Relaxed point defects in W3MoSe8 (P-6m2)

Each is one defect in a periodic cell, named by the atoms that it adds and removes. Nearby atoms may have rearranged, and its site needn't be the most stable one. Unless it was free, the lattice is the bulk crystal's, which may come from another functional.

Nb in place of one W atom (Mo19NbSe152W56, charge +1), relaxed in r2SCAN+rVV10:
228
Lattice="11.5542 8.5767 0 -1.6506 14.2946 0 4.9518 -2.8589 26.271" pbc="T T T"
W 1.65 2.859 0.005
W 0 5.718 0.004
W 3.3 5.718 0.004
W 6.602 5.718 0.004
W 1.65 8.577 0.003
W 4.951 8.577 0.004
W 8.252 8.577 0.004
W 11.554 8.577 0.005
W -0.001 11.436 0.003
W 3.301 11.436 0.003
W 6.603 11.436 0.004
W 9.903 11.436 0.005
W 1.65 14.295 0.004
W 4.951 14.295 0.003
W 8.253 14.295 0.003
W 3.3 17.153 0.004
W 6.602 17.154 0.003
W 9.903 17.154 0.003
W 8.252 20.013 0.004
Se 1.648 4.763 1.666
Se 4.949 4.763 1.666
Se -0.002 7.622 1.665
Se 3.299 7.623 1.666
Se 6.601 7.623 1.666
Se 9.902 7.623 1.666
Se 1.649 10.482 1.665
Se 4.95 10.482 1.665
Se 8.252 10.482 1.666
Se 11.552 10.482 1.668
Se -0.002 13.341 1.666
Se 3.299 13.341 1.666
Se 6.601 13.341 1.665
Se 9.902 13.341 1.666
Se 1.648 16.199 1.666
Se 4.95 16.199 1.665
Se 8.251 16.199 1.665
Se 6.601 19.058 1.665
Se 9.902 19.058 1.665
Se 1.696 2.883 4.896
Se 4.97 2.865 4.915
Se 3.32 5.729 4.915
Se 6.615 5.723 4.914
Se 11.558 8.528 4.896
Se 1.656 8.567 4.913
Se 4.961 8.582 4.914
Se 8.265 8.581 4.922
Se 0.005 11.414 4.913
Se 3.295 11.436 4.913
Se 6.587 11.443 4.914
Se 9.866 11.46 4.896
Se 1.646 14.295 4.921
Se 4.945 14.297 4.913
Se 8.241 14.303 4.913
Se 11.558 14.286 4.921
Se 9.908 17.141 4.912
Se 6.606 17.152 4.91
Se 8.257 19.993 4.914
W 3.323 1.914 6.575
W 1.674 4.776 6.575
W 4.967 4.77 6.575
W 8.254 4.755 6.575
W 3.313 7.63 6.575
W 6.613 7.628 6.575
W 9.908 7.596 6.575
W 1.654 10.467 6.575
W 4.941 10.485 6.575
W 8.233 10.496 6.575
Nb 11.558 10.481 6.575
W 0 13.312 6.575
W 3.295 13.342 6.575
W 6.591 13.347 6.575
W 9.883 13.352 6.575
W 4.96 16.201 6.575
W 8.25 16.203 6.575
W 11.558 16.191 6.575
W 9.906 19.041 6.575
Se 4.97 2.865 8.236
Se 3.32 5.729 8.236
Se 6.615 5.723 8.237
Se 9.907 5.698 8.237
Se 1.656 8.567 8.238
Se 4.961 8.582 8.237
Se 8.265 8.581 8.229
Se 3.294 11.436 8.238
Se 6.587 11.443 8.236
Se 1.646 14.296 8.23
Se 4.945 14.297 8.238
Se 8.241 14.303 8.238
Se 11.558 14.286 8.23
Se 9.908 17.141 8.239
Se 6.606 17.152 8.241
Se 11.559 19.991 8.238
Se 1.697 2.883 8.255
Se 11.558 8.528 8.255
Se 9.866 11.46 8.255
Se 3.3 1.905 11.472
Se 1.649 4.764 11.472
Se 4.95 4.764 11.473
Se 8.252 4.764 11.473
Se 3.299 7.623 11.473
Se 6.601 7.623 11.473
Se 9.903 7.623 11.472
Se 13.204 7.623 11.472
Se 1.649 10.482 11.473
Se 4.951 10.482 11.473
Se 8.252 10.482 11.472
Se 11.553 10.482 11.471
Se 3.3 13.341 11.473
Se 6.601 13.341 11.473
Se 9.902 13.341 11.472
Se 4.951 16.199 11.474
Se 8.252 16.2 11.474
Se 11.553 16.2 11.473
Se 9.903 19.059 11.473
Mo 3.301 0 13.132
Mo 4.951 2.859 13.132
Mo 8.252 2.859 13.133
Mo 3.3 5.718 13.132
Mo 6.602 5.718 13.132
Mo 9.903 5.719 13.132
Mo 1.65 8.577 13.133
Mo 4.951 8.577 13.132
Mo 8.253 8.577 13.132
Mo 11.554 8.577 13.131
Mo 3.301 11.436 13.133
Mo 6.602 11.436 13.132
Mo 9.903 11.436 13.131
Mo 13.204 11.436 13.131
Mo 4.951 14.295 13.133
Mo 8.253 14.295 13.133
Mo 11.554 14.295 13.132
Mo 9.903 17.154 13.133
Mo 11.554 20.013 13.133
Se 3.299 1.906 14.795
Se 6.601 1.905 14.795
Se 4.95 4.764 14.795
Se 8.252 4.764 14.795
Se 3.3 7.623 14.795
Se 6.601 7.623 14.794
Se 9.902 7.623 14.794
Se 13.203 7.623 14.795
Se 1.649 10.482 14.795
Se 4.951 10.481 14.795
Se 8.252 10.482 14.794
Se 11.553 10.482 14.794
Se 3.3 13.341 14.795
Se 6.601 13.34 14.795
Se 9.902 13.34 14.795
Se 13.203 13.341 14.795
Se 8.251 16.2 14.795
Se 11.552 16.2 14.795
Se 9.902 19.059 14.795
Se 3.303 0.001 18.035
Se 4.954 2.86 18.035
Se 8.255 2.86 18.035
Se 3.303 5.719 18.035
Se 6.604 5.719 18.035
Se 9.906 5.719 18.035
Se 13.207 5.719 18.035
Se 4.954 8.578 18.035
Se 8.255 8.578 18.035
Se 11.556 8.578 18.035
Se 3.303 11.437 18.035
Se 6.604 11.437 18.035
Se 9.905 11.437 18.035
Se 13.207 11.437 18.035
Se 4.954 14.296 18.035
Se 8.255 14.296 18.035
Se 11.556 14.295 18.035
Se 9.905 17.155 18.035
Se 13.207 17.155 18.035
W 4.952 -0.953 19.699
W 3.302 1.905 19.699
W 6.603 1.906 19.699
W 4.952 4.764 19.699
W 8.254 4.764 19.699
W 11.555 4.764 19.699
W 3.302 7.623 19.699
W 6.603 7.623 19.699
W 9.904 7.623 19.699
W 13.205 7.623 19.699
W 4.952 10.482 19.699
W 8.253 10.482 19.699
W 11.554 10.482 19.699
W 6.603 13.341 19.699
W 9.904 13.341 19.699
W 13.205 13.341 19.699
W 8.253 16.2 19.699
W 11.554 16.2 19.699
W 13.205 19.059 19.699
Se 6.604 0.001 21.362
Se 4.954 2.86 21.362
Se 8.255 2.86 21.362
Se 3.303 5.719 21.362
Se 6.604 5.719 21.362
Se 9.906 5.719 21.362
Se 13.207 5.719 21.362
Se 4.954 8.578 21.362
Se 8.255 8.578 21.362
Se 11.556 8.578 21.362
Se 14.857 8.578 21.362
Se 3.303 11.437 21.362
Se 6.604 11.437 21.362
Se 9.905 11.437 21.362
Se 13.207 11.437 21.362
Se 8.255 14.296 21.362
Se 11.556 14.295 21.362
Se 9.906 17.155 21.362
Se 13.206 17.154 21.362
Se 4.95 -0.954 24.611
Se 6.6 1.904 24.61
Se 9.901 1.904 24.61
Se 4.95 4.763 24.61
Se 8.251 4.763 24.61
Se 11.552 4.764 24.61
Se 6.6 7.623 24.61
Se 9.902 7.623 24.61
Se 13.203 7.622 24.61
Se 4.95 10.482 24.61
Se 8.251 10.481 24.61
Se 11.552 10.481 24.61
Se 14.854 10.481 24.61
Se 6.6 13.34 24.61
Se 9.901 13.34 24.61
Se 13.203 13.34 24.61
Se 11.552 16.199 24.61
Se 14.853 16.199 24.61
Se 13.203 19.058 24.61

Nb in place of one W atom (Mo19NbSe152W56, charge -1), relaxed in r2SCAN+rVV10:
228
Lattice="11.5542 8.5767 0 -1.6506 14.2946 0 4.9518 -2.8589 26.271" pbc="T T T"
W -0.001 0.001 0.001
W 1.65 2.859 0.001
W 0 5.718 -0.001
W 3.3 5.718 0
W 6.602 5.718 -0.001
W 1.65 8.577 -0.001
W 4.951 8.577 -0.001
W 8.252 8.577 -0.001
W -0.001 11.436 0
W 3.301 11.436 -0.001
W 6.602 11.436 -0.001
W 9.903 11.436 0.001
W 1.65 14.295 -0.001
W 4.951 14.295 -0.001
W 8.253 14.295 -0.001
W 3.3 17.153 -0.001
W 6.602 17.154 -0.001
W 9.903 17.154 -0.001
W 8.252 20.013 0
Se 1.648 4.763 1.666
Se 4.95 4.763 1.666
Se -0.002 7.622 1.666
Se 3.299 7.622 1.665
Se 6.6 7.622 1.666
Se 9.901 7.622 1.666
Se 1.648 10.481 1.665
Se 4.95 10.481 1.665
Se 8.251 10.481 1.666
Se 11.552 10.481 1.668
Se -0.002 13.34 1.666
Se 3.299 13.34 1.666
Se 6.601 13.34 1.665
Se 9.902 13.34 1.666
Se 1.649 16.198 1.666
Se 4.95 16.199 1.665
Se 8.251 16.199 1.665
Se 6.6 19.058 1.665
Se 9.901 19.058 1.666
Se 1.692 2.882 4.886
Se 4.965 2.864 4.908
Se 3.315 5.726 4.908
Se 6.611 5.722 4.908
Se 11.558 8.532 4.886
Se 1.655 8.569 4.909
Se 4.959 8.582 4.908
Se 8.262 8.581 4.915
Se 0.004 11.421 4.908
Se 3.296 11.436 4.909
Se 6.592 11.441 4.908
Se 9.868 11.459 4.886
Se 1.646 14.297 4.915
Se 4.947 14.297 4.909
Se 8.245 14.301 4.908
Se 11.557 14.287 4.915
Se 9.907 17.145 4.908
Se 6.605 17.153 4.906
Se 8.255 20 4.908
W 3.318 1.913 6.573
W 1.668 4.773 6.573
W 4.962 4.768 6.572
W 8.254 4.758 6.572
W 3.311 7.627 6.572
W 6.607 7.625 6.572
W 9.905 7.603 6.573
W 1.651 10.47 6.573
W 4.944 10.486 6.572
W 8.237 10.491 6.573
Nb 11.554 10.48 6.573
W 0.002 13.318 6.573
W 3.297 13.34 6.572
W 6.593 13.345 6.573
W 9.888 13.351 6.573
W 4.957 16.202 6.572
W 8.249 16.202 6.573
W 11.556 16.194 6.573
W 9.905 19.045 6.572
Se 4.965 2.864 8.237
Se 3.315 5.726 8.236
Se 6.611 5.722 8.236
Se 9.906 5.705 8.237
Se 1.655 8.569 8.236
Se 4.959 8.582 8.236
Se 8.262 8.581 8.23
Se 3.296 11.437 8.236
Se 6.592 11.441 8.237
Se 1.647 14.297 8.23
Se 4.947 14.297 8.236
Se 8.245 14.302 8.238
Se 11.557 14.287 8.231
Se 9.907 17.145 8.237
Se 6.604 17.154 8.239
Se 11.558 19.998 8.237
Se 1.693 2.882 8.259
Se 11.558 8.532 8.259
Se 9.867 11.459 8.26
Se 3.3 1.904 11.472
Se 1.649 4.765 11.472
Se 4.95 4.764 11.472
Se 8.251 4.764 11.473
Se 3.3 7.623 11.472
Se 6.601 7.623 11.472
Se 9.902 7.623 11.472
Se 13.204 7.623 11.472
Se 1.649 10.482 11.472
Se 4.95 10.482 11.473
Se 8.251 10.481 11.472
Se 11.553 10.482 11.469
Se 3.3 13.34 11.472
Se 6.601 13.34 11.472
Se 9.902 13.341 11.472
Se 4.95 16.199 11.473
Se 8.252 16.2 11.473
Se 11.552 16.199 11.472
Se 9.902 19.059 11.472
Mo 3.301 0 13.137
Mo 4.951 2.859 13.136
Mo 8.252 2.859 13.136
Mo 3.3 5.718 13.136
Mo 6.602 5.719 13.136
Mo 9.903 5.719 13.136
Mo 1.65 8.577 13.136
Mo 4.951 8.577 13.136
Mo 8.252 8.577 13.136
Mo 11.554 8.578 13.134
Mo 3.301 11.436 13.136
Mo 6.602 11.436 13.136
Mo 9.903 11.436 13.134
Mo 13.204 11.436 13.135
Mo 4.951 14.294 13.137
Mo 8.253 14.295 13.136
Mo 11.553 14.295 13.136
Mo 9.903 17.154 13.136
Mo 11.554 20.013 13.136
Se 3.299 1.905 14.797
Se 6.601 1.905 14.797
Se 4.95 4.764 14.797
Se 8.252 4.764 14.797
Se 3.299 7.623 14.797
Se 6.601 7.623 14.797
Se 9.903 7.623 14.797
Se 13.203 7.623 14.797
Se 1.649 10.482 14.797
Se 4.95 10.481 14.797
Se 8.252 10.482 14.797
Se 11.553 10.482 14.796
Se 3.3 13.34 14.798
Se 6.601 13.34 14.797
Se 9.902 13.34 14.797
Se 13.203 13.34 14.797
Se 8.252 16.199 14.797
Se 11.552 16.2 14.797
Se 9.902 19.059 14.797
Se 3.303 0.001 18.034
Se 4.954 2.86 18.034
Se 8.255 2.86 18.033
Se 3.303 5.719 18.034
Se 6.605 5.719 18.034
Se 9.906 5.72 18.034
Se 13.207 5.719 18.034
Se 4.954 8.578 18.034
Se 8.255 8.578 18.034
Se 11.556 8.578 18.034
Se 3.303 11.437 18.034
Se 6.604 11.437 18.034
Se 9.905 11.437 18.034
Se 13.207 11.437 18.034
Se 4.954 14.296 18.034
Se 8.255 14.296 18.034
Se 11.556 14.296 18.034
Se 9.906 17.155 18.034
Se 13.207 17.155 18.034
W 4.952 -0.953 19.699
W 3.302 1.905 19.698
W 6.603 1.906 19.698
W 4.952 4.764 19.698
W 8.254 4.764 19.698
W 11.555 4.764 19.699
W 3.302 7.623 19.699
W 6.603 7.623 19.699
W 9.904 7.623 19.699
W 13.205 7.623 19.699
W 4.952 10.482 19.699
W 8.253 10.482 19.699
W 11.554 10.482 19.699
W 6.603 13.341 19.699
W 9.904 13.341 19.699
W 13.205 13.341 19.699
W 8.253 16.2 19.699
W 11.554 16.2 19.699
W 13.205 19.059 19.699
Se 6.604 0.002 21.363
Se 4.954 2.86 21.363
Se 8.255 2.86 21.363
Se 3.303 5.719 21.363
Se 6.604 5.719 21.363
Se 9.906 5.719 21.364
Se 13.207 5.719 21.364
Se 4.954 8.578 21.364
Se 8.255 8.578 21.364
Se 11.556 8.578 21.364
Se 14.857 8.578 21.364
Se 3.303 11.437 21.364
Se 6.604 11.437 21.364
Se 9.906 11.437 21.364
Se 13.207 11.437 21.364
Se 8.255 14.296 21.364
Se 11.556 14.296 21.364
Se 9.906 17.155 21.363
Se 13.207 17.154 21.364
Se 4.95 -0.955 24.608
Se 6.6 1.904 24.607
Se 9.901 1.904 24.607
Se 4.95 4.763 24.607
Se 8.251 4.763 24.607
Se 11.552 4.763 24.606
Se 6.6 7.622 24.607
Se 9.901 7.622 24.606
Se 13.203 7.622 24.607
Se 4.949 10.482 24.607
Se 8.251 10.481 24.606
Se 11.552 10.481 24.606
Se 14.853 10.481 24.607
Se 6.6 13.34 24.607
Se 9.901 13.34 24.606
Se 13.203 13.34 24.606
Se 11.552 16.199 24.607
Se 14.853 16.199 24.607
Se 13.203 19.058 24.607

Nb in place of one W atom (Mo19NbSe152W56, atomic moments summing to 1 μB), relaxed in r2SCAN+rVV10:
228
Lattice="11.5542 8.5767 0 -1.6506 14.2946 0 4.9518 -2.8589 26.271" pbc="T T T"
W 0 0.001 0.003
W 1.65 2.859 0.003
W 0 5.718 0.002
W 3.301 5.718 0.002
W 6.602 5.718 0.002
W 1.651 8.577 0.002
W 4.951 8.578 0.002
W 8.253 8.577 0.002
W 0 11.437 0.002
W 3.301 11.436 0.002
W 6.603 11.436 0.002
W 9.904 11.436 0.003
W 1.651 14.295 0.002
W 4.952 14.295 0.002
W 8.253 14.295 0.002
W 3.301 17.154 0.002
W 6.602 17.154 0.002
W 9.904 17.154 0.002
W 8.253 20.013 0.002
Se 1.649 4.764 1.666
Se 4.95 4.763 1.665
Se -0.001 7.622 1.665
Se 3.299 7.623 1.665
Se 6.601 7.623 1.666
Se 9.902 7.623 1.666
Se 1.649 10.482 1.665
Se 4.951 10.482 1.665
Se 8.252 10.482 1.666
Se 11.553 10.482 1.668
Se -0.002 13.341 1.666
Se 3.299 13.341 1.665
Se 6.601 13.341 1.665
Se 9.902 13.341 1.666
Se 1.649 16.199 1.666
Se 4.95 16.199 1.665
Se 8.252 16.199 1.665
Se 6.601 19.058 1.665
Se 9.902 19.058 1.665
Se 1.706 2.887 4.888
Se 4.979 2.869 4.908
Se 3.329 5.732 4.909
Se 6.624 5.727 4.907
Se 11.569 8.533 4.888
Se 1.666 8.572 4.907
Se 4.971 8.586 4.907
Se 8.275 8.585 4.915
Se 0.015 11.42 4.906
Se 3.305 11.44 4.907
Se 6.598 11.447 4.907
Se 9.876 11.464 4.888
Se 1.656 14.3 4.914
Se 4.956 14.302 4.907
Se 8.252 14.307 4.906
Se 11.568 14.29 4.914
Se 9.919 17.146 4.906
Se 6.616 17.156 4.904
Se 8.267 19.998 4.907
W 3.333 1.918 6.569
W 1.683 4.78 6.57
W 4.977 4.774 6.57
W 8.265 4.76 6.57
W 3.323 7.633 6.57
W 6.622 7.632 6.569
W 9.917 7.601 6.569
W 1.663 10.472 6.57
W 4.952 10.489 6.569
W 8.243 10.499 6.569
Nb 11.568 10.485 6.569
W 0.011 13.318 6.569
W 3.306 13.345 6.569
W 6.602 13.351 6.569
W 9.895 13.356 6.569
W 4.97 16.205 6.57
W 8.26 16.207 6.57
W 11.568 16.195 6.57
W 9.917 19.046 6.569
Se 4.979 2.869 8.232
Se 3.329 5.732 8.232
Se 6.624 5.728 8.232
Se 9.918 5.704 8.232
Se 1.666 8.572 8.233
Se 4.971 8.586 8.232
Se 8.275 8.585 8.224
Se 3.305 11.44 8.233
Se 6.598 11.447 8.232
Se 1.656 14.3 8.225
Se 4.956 14.301 8.233
Se 8.252 14.307 8.233
Se 11.568 14.29 8.226
Se 9.919 17.146 8.234
Se 6.616 17.156 8.236
Se 11.569 19.997 8.233
Se 1.706 2.887 8.252
Se 11.569 8.533 8.251
Se 9.876 11.464 8.251
Se 3.3 1.905 11.472
Se 1.649 4.765 11.471
Se 4.951 4.764 11.472
Se 8.252 4.764 11.473
Se 3.3 7.623 11.472
Se 6.602 7.623 11.472
Se 9.903 7.623 11.471
Se 13.204 7.623 11.472
Se 1.65 10.482 11.472
Se 4.951 10.482 11.472
Se 8.252 10.482 11.472
Se 11.553 10.482 11.47
Se 3.3 13.341 11.472
Se 6.602 13.341 11.472
Se 9.903 13.341 11.472
Se 4.951 16.199 11.473
Se 8.252 16.2 11.473
Se 11.553 16.2 11.472
Se 9.903 19.059 11.472
Mo 3.301 0.001 13.133
Mo 4.952 2.859 13.133
Mo 8.253 2.86 13.134
Mo 3.301 5.718 13.133
Mo 6.602 5.719 13.133
Mo 9.904 5.719 13.133
Mo 1.65 8.577 13.134
Mo 4.952 8.577 13.133
Mo 8.253 8.577 13.133
Mo 11.554 8.578 13.132
Mo 3.301 11.436 13.134
Mo 6.603 11.436 13.133
Mo 9.904 11.436 13.132
Mo 13.205 11.436 13.132
Mo 4.952 14.295 13.134
Mo 8.253 14.295 13.133
Mo 11.554 14.295 13.133
Mo 9.904 17.154 13.134
Mo 11.554 20.013 13.133
Se 3.3 1.906 14.795
Se 6.601 1.905 14.795
Se 4.951 4.764 14.795
Se 8.252 4.764 14.795
Se 3.3 7.623 14.795
Se 6.601 7.623 14.795
Se 9.903 7.623 14.795
Se 13.204 7.623 14.795
Se 1.649 10.482 14.795
Se 4.951 10.481 14.795
Se 8.253 10.482 14.794
Se 11.553 10.482 14.794
Se 3.3 13.34 14.795
Se 6.601 13.34 14.795
Se 9.902 13.34 14.795
Se 13.204 13.341 14.795
Se 8.252 16.2 14.795
Se 11.553 16.2 14.795
Se 9.903 19.059 14.795
Se 3.303 0.001 18.034
Se 4.954 2.86 18.034
Se 8.255 2.86 18.034
Se 3.303 5.719 18.034
Se 6.605 5.719 18.034
Se 9.906 5.72 18.034
Se 13.207 5.719 18.034
Se 4.954 8.578 18.034
Se 8.255 8.578 18.034
Se 11.556 8.578 18.034
Se 3.303 11.437 18.034
Se 6.604 11.437 18.034
Se 9.905 11.437 18.034
Se 13.207 11.437 18.034
Se 4.954 14.296 18.034
Se 8.255 14.296 18.034
Se 11.556 14.296 18.034
Se 9.906 17.155 18.034
Se 13.207 17.155 18.034
W 4.952 -0.953 19.698
W 3.302 1.905 19.698
W 6.603 1.906 19.698
W 4.952 4.764 19.698
W 8.254 4.764 19.698
W 11.555 4.764 19.698
W 3.302 7.623 19.698
W 6.603 7.623 19.698
W 9.904 7.623 19.698
W 13.205 7.623 19.698
W 4.952 10.482 19.698
W 8.253 10.482 19.699
W 11.554 10.482 19.698
W 6.603 13.341 19.698
W 9.904 13.341 19.698
W 13.205 13.341 19.698
W 8.253 16.2 19.698
W 11.554 16.2 19.698
W 13.205 19.059 19.698
Se 6.604 0.002 21.362
Se 4.954 2.86 21.362
Se 8.255 2.86 21.362
Se 3.303 5.719 21.362
Se 6.604 5.719 21.362
Se 9.906 5.719 21.362
Se 13.207 5.719 21.363
Se 4.954 8.578 21.362
Se 8.255 8.578 21.363
Se 11.556 8.578 21.363
Se 14.857 8.578 21.363
Se 3.303 11.437 21.363
Se 6.604 11.437 21.363
Se 9.906 11.437 21.363
Se 13.207 11.437 21.362
Se 8.255 14.296 21.362
Se 11.556 14.296 21.362
Se 9.906 17.155 21.362
Se 13.207 17.154 21.362
Se 4.95 -0.954 24.609
Se 6.601 1.904 24.609
Se 9.901 1.904 24.609
Se 4.95 4.763 24.608
Se 8.251 4.764 24.609
Se 11.552 4.764 24.608
Se 6.6 7.623 24.608
Se 9.902 7.623 24.608
Se 13.204 7.622 24.609
Se 4.95 10.482 24.608
Se 8.251 10.481 24.608
Se 11.553 10.481 24.608
Se 14.854 10.481 24.608
Se 6.6 13.34 24.608
Se 9.901 13.34 24.608
Se 13.203 13.34 24.608
Se 11.552 16.199 24.608
Se 14.853 16.199 24.608
Se 13.203 19.058 24.609

Ta in place of one Mo atom (Mo18Se152TaW57, charge -1), relaxed in r2SCAN+rVV10:
228
Lattice="11.5542 8.5767 0 -1.6506 14.2946 0 4.9518 -2.8589 26.271" pbc="T T T"
W -0.001 0 0
W 1.65 2.859 0
W 0 5.718 0
W 3.301 5.718 0
W 6.602 5.718 0
W 1.65 8.577 0
W 4.951 8.577 0
W 8.252 8.577 0
W -0.001 11.436 0
W 3.3 11.436 0
W 6.602 11.436 0
W 9.903 11.436 0
W 1.65 14.295 0
W 4.951 14.295 0
W 8.252 14.295 0
W 3.3 17.154 0
W 6.602 17.154 0
W 9.903 17.154 0
W 8.252 20.013 0
Se 1.649 4.763 1.665
Se 4.95 4.763 1.665
Se -0.002 7.622 1.665
Se 3.299 7.622 1.665
Se 6.6 7.622 1.665
Se 9.901 7.622 1.665
Se 1.648 10.481 1.665
Se 4.95 10.482 1.665
Se 8.251 10.481 1.665
Se 11.552 10.481 1.665
Se -0.002 13.34 1.665
Se 3.299 13.34 1.665
Se 6.6 13.34 1.665
Se 9.901 13.34 1.665
Se 1.648 16.199 1.665
Se 4.95 16.199 1.665
Se 8.251 16.199 1.665
Se 6.6 19.058 1.665
Se 9.901 19.058 1.665
Se 1.653 2.861 4.908
Se 4.954 2.86 4.907
Se 3.304 5.719 4.907
Se 6.605 5.719 4.907
Se 1.652 8.578 4.908
Se 4.954 8.578 4.907
Se 8.256 8.578 4.908
Se 11.557 8.578 4.908
Se 0.002 11.437 4.908
Se 3.303 11.437 4.907
Se 6.604 11.437 4.907
Se 9.906 11.437 4.908
Se 1.652 14.296 4.907
Se 4.954 14.296 4.907
Se 8.255 14.296 4.908
Se 11.556 14.296 4.908
Se 6.605 17.155 4.908
Se 9.906 17.155 4.907
Se 8.255 20.014 4.908
W 3.302 1.906 6.571
W 1.652 4.764 6.571
W 4.953 4.764 6.571
W 8.254 4.765 6.572
W 3.302 7.623 6.571
W 6.603 7.624 6.571
W 9.904 7.624 6.572
W 1.651 10.482 6.571
W 4.952 10.483 6.571
W 8.253 10.482 6.571
W 11.555 10.482 6.572
W 0.001 13.341 6.572
W 3.302 13.341 6.571
W 6.603 13.341 6.571
W 9.904 13.341 6.572
W 4.953 16.2 6.571
W 8.254 16.2 6.571
W 11.555 16.2 6.571
W 9.904 19.059 6.571
Se 1.654 2.86 8.238
Se 4.954 2.861 8.238
Se 3.304 5.719 8.237
Se 6.605 5.72 8.238
Se 9.906 5.719 8.238
Se 1.653 8.578 8.237
Se 4.954 8.578 8.237
Se 8.255 8.579 8.238
Se 11.557 8.578 8.239
Se 3.303 11.437 8.238
Se 6.605 11.437 8.237
Se 9.906 11.437 8.238
Se 1.653 14.297 8.238
Se 4.954 14.296 8.237
Se 8.255 14.296 8.237
Se 11.557 14.296 8.238
Se 6.605 17.155 8.237
Se 9.906 17.155 8.238
Se 11.556 20.013 8.238
Se 3.31 1.908 11.478
Se 1.662 4.779 11.472
Se 4.957 4.766 11.474
Se 8.255 4.763 11.472
Se 3.312 7.628 11.471
Se 6.605 7.624 11.472
Se 9.886 7.612 11.457
Se 13.244 7.611 11.457
Se 1.67 10.482 11.472
Se 4.968 10.484 11.474
Se 8.267 10.486 11.477
Se 11.564 10.52 11.458
Se 3.322 13.341 11.472
Se 6.619 13.345 11.474
Se 9.914 13.358 11.473
Se 4.959 16.2 11.474
Se 8.261 16.211 11.474
Se 11.565 16.212 11.473
Se 9.913 19.067 11.477
Mo 3.335 0.002 13.134
Mo 4.963 2.863 13.134
Mo 8.257 2.861 13.134
Mo 3.311 5.729 13.134
Mo 6.606 5.72 13.134
Mo 9.902 5.707 13.134
Mo 1.667 8.582 13.134
Mo 4.96 8.578 13.134
Mo 8.244 8.581 13.134
Ta 11.568 8.583 13.134
Mo 3.322 11.436 13.135
Mo 6.617 11.442 13.135
Mo 9.906 11.464 13.135
Mo 13.224 11.461 13.134
Mo 4.97 14.294 13.135
Mo 8.266 14.31 13.135
Mo 11.567 14.312 13.135
Mo 9.915 17.162 13.134
Mo 11.579 19.999 13.134
Se 3.309 1.909 14.791
Se 6.61 1.905 14.795
Se 4.957 4.766 14.795
Se 8.255 4.763 14.796
Se 3.312 7.629 14.798
Se 6.605 7.624 14.797
Se 9.886 7.612 14.811
Se 13.244 7.611 14.812
Se 1.67 10.482 14.797
Se 4.969 10.484 14.795
Se 8.267 10.486 14.792
Se 11.564 10.519 14.811
Se 3.322 13.341 14.797
Se 6.619 13.345 14.795
Se 9.914 13.358 14.796
Se 13.216 13.356 14.797
Se 8.261 16.211 14.795
Se 11.565 16.212 14.796
Se 9.913 19.067 14.792
Se 3.304 0.002 18.033
Se 4.954 2.861 18.033
Se 8.256 2.86 18.033
Se 3.304 5.719 18.034
Se 6.605 5.72 18.033
Se 9.907 5.719 18.033
Se 13.207 5.719 18.033
Se 4.954 8.579 18.034
Se 8.255 8.579 18.033
Se 11.557 8.578 18.031
Se 3.303 11.437 18.034
Se 6.604 11.437 18.034
Se 9.905 11.437 18.033
Se 13.208 11.437 18.033
Se 4.954 14.296 18.034
Se 8.255 14.296 18.033
Se 11.556 14.295 18.033
Se 9.906 17.155 18.033
Se 13.207 17.155 18.034
W 4.952 -0.953 19.699
W 3.302 1.906 19.7
W 6.603 1.906 19.699
W 4.953 4.765 19.699
W 8.254 4.765 19.699
W 11.555 4.764 19.7
W 3.302 7.623 19.7
W 6.603 7.624 19.699
W 9.905 7.624 19.699
W 13.206 7.623 19.698
W 4.952 10.483 19.7
W 8.253 10.482 19.7
W 11.555 10.482 19.698
W 6.603 13.341 19.7
W 9.904 13.341 19.699
W 13.205 13.341 19.699
W 8.254 16.2 19.699
W 11.555 16.199 19.7
W 13.205 19.059 19.7
Se 6.604 0.002 21.363
Se 4.954 2.861 21.363
Se 8.256 2.861 21.363
Se 3.303 5.719 21.363
Se 6.605 5.719 21.363
Se 9.906 5.72 21.363
Se 13.207 5.72 21.363
Se 4.954 8.578 21.363
Se 8.256 8.578 21.363
Se 11.557 8.578 21.363
Se 14.857 8.578 21.363
Se 3.303 11.437 21.364
Se 6.604 11.437 21.364
Se 9.906 11.437 21.363
Se 13.207 11.437 21.363
Se 8.255 14.296 21.363
Se 11.556 14.295 21.363
Se 9.906 17.155 21.363
Se 13.207 17.154 21.363
Se 4.95 -0.954 24.606
Se 6.6 1.904 24.606
Se 9.901 1.904 24.606
Se 4.95 4.763 24.606
Se 8.251 4.764 24.606
Se 11.552 4.764 24.606
Se 6.6 7.622 24.606
Se 9.901 7.622 24.606
Se 13.203 7.622 24.606
Se 4.95 10.481 24.606
Se 8.251 10.481 24.606
Se 11.552 10.481 24.606
Se 14.853 10.481 24.606
Se 6.6 13.34 24.606
Se 9.901 13.34 24.606
Se 13.203 13.34 24.606
Se 11.552 16.199 24.606
Se 14.853 16.199 24.606
Se 13.203 19.058 24.606
